Relaxed surfaces of KPdNb3O9 (Pnc2)

Miller indices refer to the conventional cell with roughly a = 8.9 Å, b = 10.2 Å, c = 7.8 Å. A slab's termination, or an adsorbate's site, needn't be the most stable one. Unless it was free, the lattice is the bulk crystal's, which may come from another functional.

A (001) slab (8 K, 24 Nb, 72 O and 8 Pd atoms), relaxed in r2SCAN with the first 43 atoms held:
112
Lattice="8.8442 0 0 0 10.1191 0 0 0 30.0751" pbc="T T F"
O 6.827 1.181 12.046
O 2.017 8.938 12.046
O 3.171 2.521 12.328
O 5.673 7.598 12.328
Nb 2.615 0.657 12.448
Nb 6.23 9.462 12.448
Nb 8.184 2.483 12.453
O 6.817 3.813 12.525
O 2.027 6.306 12.525
Nb 0.66 7.636 12.453
Nb 2.709 4.425 12.562
Nb 6.135 5.694 12.562
O 4.422 0 12.795
O 0.78 3.85 12.818
O 8.064 6.269 12.818
Pd 0 0 14.283
O 2.007 0.592 14.257
O 8.243 1.942 14.3
O 3.131 4.455 14.315
Pd 0 5.06 14.259
O 5.714 5.664 14.315
O 0.602 8.177 14.3
O 6.837 9.527 14.257
K 5.189 2.403 14.393
K 3.655 7.716 14.393
O 0.77 3.824 15.682
O 8.074 6.295 15.682
O 4.422 0 15.813
O 6.827 3.878 15.997
O 2.017 6.241 15.997
O 3.171 2.538 16.279
O 5.673 7.581 16.279
Nb 8.184 2.577 16.404
Nb 2.615 4.402 16.399
Nb 6.23 5.717 16.399
Nb 0.66 7.542 16.404
Nb 2.709 0.635 16.513
O 6.817 1.247 16.476
O 2.027 8.872 16.476
Nb 6.135 9.484 16.513
O 4.422 5.06 16.746
O 0.78 1.209 16.769
O 8.064 8.91 16.769
O 0.854 3.569 7.699
O 7.991 6.55 7.699
O 4.422 0 7.906
O 6.936 4.032 7.91
O 1.908 6.087 7.91
O 6.956 1.217 8.192
O 1.888 8.902 8.192
O 3.134 2.483 8.281
O 5.71 7.636 8.281
Nb 8.227 2.646 8.48
Nb 2.534 4.368 8.495
O 4.422 5.06 8.534
Nb 6.31 5.751 8.495
Nb 0.617 7.473 8.48
Nb 2.717 0.602 8.617
Nb 6.128 9.517 8.617
O 0.778 1.193 8.779
O 8.066 8.926 8.779
Pd 0 0 10.224
O 3.137 0.53 10.342
O 8.164 3.119 10.29
O 2.047 4.449 10.271
Pd 0 5.06 10.29
O 6.797 5.67 10.271
O 0.68 7 10.29
O 5.707 9.589 10.342
K 5.174 2.651 10.369
K 3.67 7.468 10.369
O 0.768 1.252 11.667
O 8.076 8.867 11.667
O 4.422 5.06 11.825
Pd 0 0 18.216
O 8.239 3.125 18.215
O 1.987 4.469 18.168
Pd 0 5.06 18.232
O 6.857 5.651 18.168
O 0.605 6.994 18.215
O 3.139 0.647 18.251
O 5.706 9.473 18.251
K 5.17 2.708 18.385
K 3.674 7.411 18.385
O 0.757 1.234 19.633
O 8.088 8.885 19.633
O 6.771 1.161 19.894
O 4.422 5.06 19.869
O 2.073 8.958 19.894
O 3.186 2.556 20.322
O 5.658 7.563 20.322
Nb 2.647 0.695 20.4
Nb 8.129 2.367 20.411
O 6.819 3.784 20.448
O 2.026 6.335 20.448
Nb 0.715 7.753 20.411
Nb 6.197 9.424 20.4
Nb 2.705 4.469 20.594
Nb 6.139 5.65 20.594
O 0.734 3.88 20.705
O 8.11 6.239 20.705
O 4.422 0 20.818
O 1.909 0.609 22.071
Pd 0 5.06 22.087
O 6.935 9.51 22.071
O 8.18 1.928 22.205
O 0.665 8.191 22.205
Pd 0 0 22.253
O 3.02 4.551 22.321
O 5.824 5.568 22.321
K 5.205 2.675 22.435
K 3.639 7.444 22.435

A (100) slab (8 K, 24 Nb, 72 O and 8 Pd atoms), relaxed in r2SCAN:
112
Lattice="7.9021 0 0 0 10.1191 0 0 0 33.2484" pbc="T T F"
O 1.573 5.079 7.835
O 6.191 5.115 7.874
K 3.868 6.807 8.157
K 7.815 7.093 8.56
O 5.87 2.317 8.931
O 1.991 2.322 8.982
O 0.092 0.489 9.149
O 3.888 4.354 9.166
Nb 5.751 4.256 9.342
Nb 1.872 4.271 9.36
Nb 6.3 0.691 9.791
O 5.953 8.888 9.894
Nb 2.054 0.719 9.978
O 1.876 8.868 9.974
O 7.9 4.438 10.159
O 2.217 6.193 10.207
O 5.593 6.218 10.247
O 3.941 0.659 10.26
O 7.866 7.074 11.443
Nb 1.869 7.535 11.424
Nb 5.75 7.612 11.424
O 6.549 1.225 11.538
O 2.485 3.81 11.466
O 5.37 3.784 11.476
O 1.38 1.272 11.6
O 3.917 8.213 11.636
Pd 7.9 5.11 12.119
Pd 3.934 5.024 12.22
Pd 3.961 0.031 12.254
Pd 0.015 10.032 12.266
O 0.053 3.203 12.843
O 3.999 1.961 12.925
O 2.508 6.285 12.946
O 6.445 8.862 12.946
Nb 2.217 2.7 12.991
Nb 6.079 2.79 12.961
O 5.373 6.274 12.963
O 1.458 8.856 12.984
O 1.679 1.23 14.216
O 6.246 1.274 14.182
O 7.892 5.763 14.156
O 3.962 9.587 14.247
O 2.23 3.868 14.404
O 5.709 3.911 14.377
Nb 6.11 5.876 14.804
Nb 2.126 9.599 14.827
Nb 2.267 5.87 14.908
Nb 6.205 9.599 14.901
O 4.016 5.792 15.31
O 0.057 9.55 15.338
O 2.016 7.687 15.412
O 5.979 7.658 15.41
K 4.088 2.457 15.925
K 0.122 2.774 15.89
O 2.501 0.105 16.624
O 5.534 0.118 16.604
O 1.583 5.177 16.645
O 6.452 5.165 16.625
K 0.137 7.517 17.324
K 4.073 7.833 17.358
O 2.027 2.599 17.838
O 5.967 2.627 17.836
O 0.065 0.732 17.938
O 4.008 4.49 17.91
Nb 6.218 0.81 18.34
Nb 2.254 4.539 18.348
Nb 2.159 0.816 18.444
Nb 6.078 4.54 18.421
O 6.181 8.928 18.844
O 1.758 8.971 18.871
O 0.01 4.528 19.002
O 5.63 6.289 19.032
O 3.941 0.704 19.093
O 2.295 6.333 19.067
O 1.422 1.214 20.286
O 6.459 1.225 20.302
O 2.494 3.802 20.302
O 5.409 3.797 20.264
O 0.048 7.021 20.324
Nb 6.168 7.76 20.257
Nb 2.128 7.85 20.287
O 4.004 8.262 20.405
Pd 3.966 4.972 20.982
Pd 0.01 5.09 20.995
Pd 7.885 10.084 21.029
Pd 3.949 0.05 21.129
O 7.868 3.153 21.612
O 5.331 6.332 21.648
O 2.598 6.284 21.71
O 3.915 2.014 21.805
Nb 5.82 2.475 21.825
Nb 1.799 2.552 21.824
O 1.419 8.843 21.772
O 6.436 8.87 21.783
O 6.168 1.134 23.042
O 1.642 1.158 23.001
O 7.893 5.719 22.989
O 3.949 9.498 23.09
O 5.827 3.808 23.274
Nb 6.005 5.778 23.271
O 2.002 3.829 23.354
Nb 2.349 5.751 23.458
Nb 1.8 9.316 23.906
Nb 5.823 9.33 23.889
O 4.043 5.549 24.099
O 7.839 9.414 24.083
O 1.919 7.377 24.317
O 5.942 7.382 24.267
K 3.864 2.034 24.689
K 7.819 1.747 25.091
O 5.524 0.019 25.413
O 2.24 0.056 25.374

A (001) slab (8 K, 24 Nb, 72 O and 8 Pd atoms), relaxed in r2SCAN with the first 46 atoms held:
112
Lattice="8.8442 0 0 0 10.1191 0 0 0 31.3642" pbc="T T F"
O 0.77 1.235 13.02
O 8.074 8.884 13.02
O 4.422 5.06 13.151
O 6.827 1.181 13.335
O 2.017 8.938 13.335
O 3.171 2.521 13.617
O 5.673 7.598 13.617
Nb 2.615 0.657 13.737
Nb 8.184 2.483 13.742
Nb 0.66 7.636 13.742
Nb 6.23 9.462 13.737
O 6.817 3.813 13.814
O 2.027 6.306 13.814
Nb 2.709 4.425 13.851
Nb 6.135 5.694 13.851
O 4.422 0 14.084
O 0.78 3.85 14.107
O 8.064 6.269 14.107
O 2.007 0.592 15.546
Pd 0 5.06 15.548
O 6.837 9.527 15.546
Pd 0 0 15.572
O 8.243 1.942 15.589
O 3.131 4.455 15.604
O 5.714 5.664 15.604
O 0.602 8.177 15.589
K 5.189 2.403 15.682
K 3.655 7.716 15.682
O 0.77 3.824 16.971
O 8.074 6.295 16.971
O 4.422 0 17.102
O 6.827 3.878 17.286
O 2.017 6.241 17.286
O 3.171 2.538 17.568
O 5.673 7.581 17.568
Nb 8.184 2.577 17.693
Nb 2.615 4.402 17.688
Nb 6.23 5.717 17.688
Nb 0.66 7.542 17.693
Nb 2.709 0.635 17.802
O 6.817 1.247 17.765
O 2.027 8.872 17.765
Nb 6.135 9.484 17.802
O 4.422 5.06 18.035
O 0.78 1.209 18.058
O 8.064 8.91 18.058
K 5.202 2.454 7.894
O 0.857 3.562 8.968
O 7.987 6.559 8.996
O 4.467 0.078 9.124
O 6.933 3.991 9.14
O 1.922 6.109 9.206
O 6.986 1.219 9.344
O 3.131 2.441 9.404
O 4.433 4.989 9.529
O 5.691 7.666 9.482
O 1.915 8.917 9.459
Nb 2.539 4.359 9.742
Nb 6.303 5.756 9.724
Nb 8.255 2.646 9.8
Nb 0.636 7.457 9.794
Nb 2.714 0.572 9.899
Nb 6.153 9.493 9.891
O 0.802 1.197 10.11
O 8.071 8.944 10.079
O 2.287 4.367 11.519
O 6.556 5.713 11.496
Pd 0.001 0.004 11.551
O 3.162 0.552 11.614
O 8.107 3.038 11.589
Pd 8.84 5.051 11.602
O 0.716 7.075 11.584
O 5.709 9.575 11.604
K 3.688 7.431 11.713
K 5.158 2.69 11.782
O 1.951 4.373 19.438
O 6.859 5.582 19.43
Pd 0.014 0.016 19.538
O 3.134 0.648 19.538
O 8.184 3.06 19.542
Pd 8.801 4.97 19.531
O 0.479 6.925 19.463
O 5.735 9.482 19.536
K 3.786 7.48 19.64
K 5.179 2.711 19.826
O 0.77 1.197 20.948
O 8.146 8.903 20.89
O 2.021 8.949 21.131
O 6.823 1.143 21.214
O 4.45 4.938 21.302
O 2.171 6.317 21.276
O 5.644 7.549 21.538
Nb 0.777 7.608 21.518
Nb 2.662 0.669 21.724
O 3.075 2.552 21.712
Nb 6.203 9.376 21.686
Nb 8.099 2.387 21.83
Nb 2.672 4.471 21.869
O 6.874 3.814 22.047
O 0.699 3.933 22.016
O 7.999 6.358 22.03
O 4.429 10.066 22.034
Nb 6.11 5.658 22.108
Pd 0.543 5.566 23.217
O 7.007 9.297 23.321
O 1.976 0.315 23.38
O 8.401 1.594 23.446
O 0.845 7.801 23.432
Pd 0.089 9.793 23.491
O 2.515 4.929 23.631
O 5.646 5.833 23.759
K 3.618 7.658 23.911

A (110) slab (8 K, 24 Nb, 72 O and 8 Pd atoms), relaxed in r2SCAN with the first 40 atoms held:
112
Lattice="7.9021 0 0 0 13.4394 0 0 0 28.8784" pbc="T T F"
Nb 2.095 10.415 12.038
O 7.856 3.777 12.231
O 3.905 10.765 12.539
Nb 6.046 4.226 12.646
Nb 2.21 4.271 12.732
O 7.899 0.944 12.841
O 1.379 12.064 13.046
O 3.963 4.526 13.069
O 6.417 12.037 13.056
Nb 6.051 0.575 13.24
Nb 2.1 0.505 13.302
K 4.041 7.425 13.268
O 5.645 2.448 13.406
K 0.09 7.235 13.435
O 2.173 2.406 13.456
O 3.948 0.059 13.614
O 1.694 9.424 13.698
O 6.124 9.368 13.733
O 1.51 4.921 14.439
O 6.394 4.921 14.439
Pd 3.93 11.64 14.439
Pd 7.858 11.64 14.439
O 6.124 0.474 15.145
O 1.694 0.418 15.18
O 3.948 9.782 15.264
K 0.09 2.607 15.444
O 2.173 7.435 15.422
O 5.645 7.393 15.473
K 4.041 2.416 15.61
Nb 2.1 9.337 15.576
Nb 6.051 9.266 15.638
O 3.963 5.315 15.81
O 1.379 11.217 15.832
O 6.417 11.243 15.823
O 7.899 8.897 16.038
Nb 2.21 5.57 16.147
Nb 6.046 5.615 16.233
O 3.905 12.515 16.34
O 7.856 6.064 16.647
Nb 2.095 12.866 16.84
O 1.083 12.202 7.971
O 3.957 3.398 8.243
O 5.997 8.103 8.425
O 1.92 1.508 8.544
O 1.861 8.096 8.48
O 5.878 1.434 8.568
K 0.016 9.909 8.713
K 3.875 9.84 8.849
O 1.891 5.241 8.903
O 5.949 5.205 8.879
Pd 3.927 5.314 8.867
Nb 2.16 3.279 9.037
O 3.876 12.907 9.02
Nb 5.996 3.23 9.15
O 7.89 3.226 9.365
Nb 1.646 13.091 9.356
Nb 5.551 13.191 9.645
O 3.933 6.98 9.938
Nb 5.975 7.152 9.9
O 7.807 0.237 10.045
Nb 1.867 7.171 9.976
O 5.966 11.436 10.163
O 7.864 7.25 10.318
O 1.993 11.436 10.413
O 2.477 3.265 10.863
O 5.275 3.251 10.856
Pd 3.833 1.844 11.085
Pd 7.87 2.006 11.106
O 2.308 8.724 11.149
O 5.552 8.731 11.076
O 2.397 0.544 11.331
O 5.213 0.437 11.351
O 1.92 5.807 11.734
O 5.942 5.817 11.723
O 7.891 10.064 11.693
Nb 6.145 10.281 11.989
Nb 6.169 12.846 16.931
O 1.876 3.916 17.094
O 5.972 3.895 17.061
O 0.038 13.16 17.213
O 5.414 9.176 17.517
O 2.642 9.253 17.557
Pd 4.007 7.796 17.813
Pd 0.01 7.86 17.76
O 2.43 0.962 17.934
O 5.478 0.952 17.982
O 7.889 2.321 18.118
O 2.51 6.397 18.054
O 5.396 6.352 18.087
O 5.801 11.74 18.369
Nb 6.131 2.631 18.559
Nb 2.143 2.744 18.619
O 1.978 11.829 18.627
O 3.943 3.026 18.834
O 0.072 9.665 18.829
Nb 2.32 10.022 19.231
O 0.014 6.763 19.37
Nb 6.24 10.121 19.532
O 3.98 10.369 19.846
K 0.115 0.086 20.02
Nb 5.719 6.608 20.025
Nb 1.916 6.692 19.951
K 4.208 13.086 20.007
O 1.478 2.712 20.327
O 6.452 2.661 20.37
O 3.886 6.464 20.403
O 1.933 8.555 20.443
O 5.948 8.427 20.466
Pd 7.895 4.028 20.742
O 6.693 11.253 20.791
O 6.451 5.349 21.097
O 1.391 5.407 21.098

A (111) slab (12 K, 36 Nb, 108 O and 12 Pd atoms), relaxed in r2SCAN with the first 74 atoms held:
168
Lattice="11.8601 0 0 5.265 11.7098 0 0 0 30.8306" pbc="T T F"
Nb 12.414 7.65 12.083
O 8.781 9.143 12.071
O 2.914 3.922 12.168
O 8.123 0.24 12.27
O 6.268 8.204 12.303
K 11.894 3.926 12.396
O 1.62 1.492 12.498
O 7.046 2.885 12.764
O 10.755 7.118 12.866
O 10.799 10.885 12.872
O 10.898 0.49 13.017
O 13.53 6.345 13.017
O 4.371 1.788 13.191
O 12.908 9.119 13.264
K 15.67 9.267 13.279
O 6.595 10.654 13.324
O 9.292 4.689 13.383
Nb 3.249 5.302 13.503
Nb 7.336 8.922 13.713
O 5.102 4.453 13.812
Pd 6.625 5.796 13.96
Pd 9.257 11.651 13.96
O 8.167 7.12 14.089
Nb 12.408 10.831 14.107
Nb 0.617 0.583 14.164
Nb 5.688 2.624 14.473
O 3.963 6.841 14.513
O 6.659 0.989 14.637
O 12.142 2.425 14.705
Nb 9.775 6.073 14.746
O 8.883 9.791 14.699
K 9.261 2.225 14.815
O 11.519 5.213 14.962
O 14.152 11.068 14.962
O 2.47 0.733 15.055
O 2.497 4.475 15.052
O 6.149 8.676 15.209
O 11.555 10.058 15.494
O 6.971 3.447 15.647
O 5.129 11.353 15.647
K 13.037 7.565 15.697
O 10.276 7.651 15.819
O 4.414 2.418 15.902
O 6.251 6.071 15.942
Nb 12.33 3.827 16.08
O 8.922 5.248 16.103
O 15.496 8.938 16.14
Nb 4.704 7.358 16.212
Pd 3.976 4.304 16.522
Nb 9.781 9.403 16.514
Pd 6.609 10.159 16.522
Nb 14.963 10.779 16.719
O 9.603 11.343 16.836
Nb 3.055 1.06 16.971
O 10.848 3.337 16.981
O 1.738 2.588 17.066
Nb 7.149 4.684 17.175
O 3.516 6.178 17.163
O 9.509 0.957 17.26
O 12.863 5.238 17.395
O 8.123 8.984 17.363
K 6.629 0.96 17.488
O 13.481 10.237 17.59
O 7.046 11.629 17.856
O 5.49 4.153 17.958
O 5.534 7.92 17.964
O 8.265 3.38 18.109
O 10.898 9.235 18.109
O 16.231 10.533 18.283
O 7.643 6.153 18.357
K 10.405 6.301 18.371
O 13.19 7.689 18.416
O 4.027 1.724 18.475
Nb 9.845 2.336 18.595
O 8.071 8.196 7.181
O 6.769 0.499 7.398
O 10.821 2.304 7.756
K 4.011 0.769 7.933
O 5.535 3.083 7.902
O 1.341 0.831 7.992
O 9.633 5.009 8.113
O 10.836 7.204 8.363
O 14.031 7.704 8.485
Pd 12.227 8.65 8.504
Nb 8.969 7.961 8.615
O 13.615 10.074 8.638
Pd 9.324 3.117 8.721
Nb 7.545 0.086 8.881
Nb 12.283 2.042 8.875
O 12.236 4.135 9.161
O 9.51 9.678 9.212
Nb 10.942 5.436 9.371
O 8.929 1.248 9.452
Nb 5.94 3.694 9.466
O 5.39 5.493 9.559
K 2.648 5.291 9.728
Nb 14.943 8.847 9.694
O 4.884 8.228 9.803
O 2.303 2.462 9.909
O 7.809 3.807 9.885
O 7.796 7.353 10.029
O 11.393 11.659 10.15
O 11.503 1.196 10.395
K 6.455 10.591 10.398
O 12.208 6.48 10.564
O 15.326 10.629 10.609
O 5.069 2.543 10.707
O 9.751 5.33 10.905
O 3.61 0.119 10.986
Nb 5.742 6.843 10.968
O 11.54 9.113 10.985
Nb 10.024 10.284 11.143
O 14.258 8.174 11.188
Nb 9.88 0.65 11.396
Pd 6.616 1.402 11.468
Nb 3.072 2.018 11.533
Pd 9.27 7.229 11.461
O 9.572 2.601 11.713
Nb 8.355 4.026 11.905
O 6.96 5.525 11.934
O 4.294 6.335 11.898
Nb 13.87 5.973 18.757
O 11.773 1.546 18.974
Pd 1.414 2.922 19.023
Pd 4.032 8.707 19.017
O 2.952 4.222 19.195
Nb 7.189 7.829 19.207
Nb 12.403 9.409 19.267
Nb 5.699 11.29 19.521
O 10.344 4.077 19.693
O 3.643 6.876 19.677
O 6.687 9.719 19.714
Nb 4.732 3.169 19.866
O 12.242 11.126 19.85
O 8.922 7.983 20.006
O 6.278 2.26 20.116
O 14.377 9.491 20.064
O 9.433 1.524 20.2
O 12.646 5.765 20.245
K 9.613 11.105 20.281
O 1.972 0.392 20.542
O 6.311 7.138 20.63
O 11.726 8.37 20.735
O 5.086 4.78 20.932
O 12.973 3.381 20.974
O 16.557 11.107 21.148
Nb 11.251 4.492 21.234
O 3.786 2.364 21.368
Nb 4.38 6.578 21.365
Nb 7.364 0.955 21.569
Nb 1.958 1.853 21.637
Pd 13.171 7.208 21.584
Pd 10.963 1.307 21.789
Nb 9.613 7.87 21.833
K 7.695 4.739 21.925
Nb 14.802 9.702 21.892
O 10.571 6.013 22.02
O 2.871 6.041 22.226
O 4.448 8.375 22.186
O 5.88 0.398 22.269
O 14.1 11.348 22.303
O 10.714 3.175 22.383
O 9.573 9.526 22.422
O 7.798 2.347 22.539
O 8.183 7.238 22.662
O 13.58 8.711 22.804
K 6.83 9.599 22.783
O 0.864 1.259 22.978
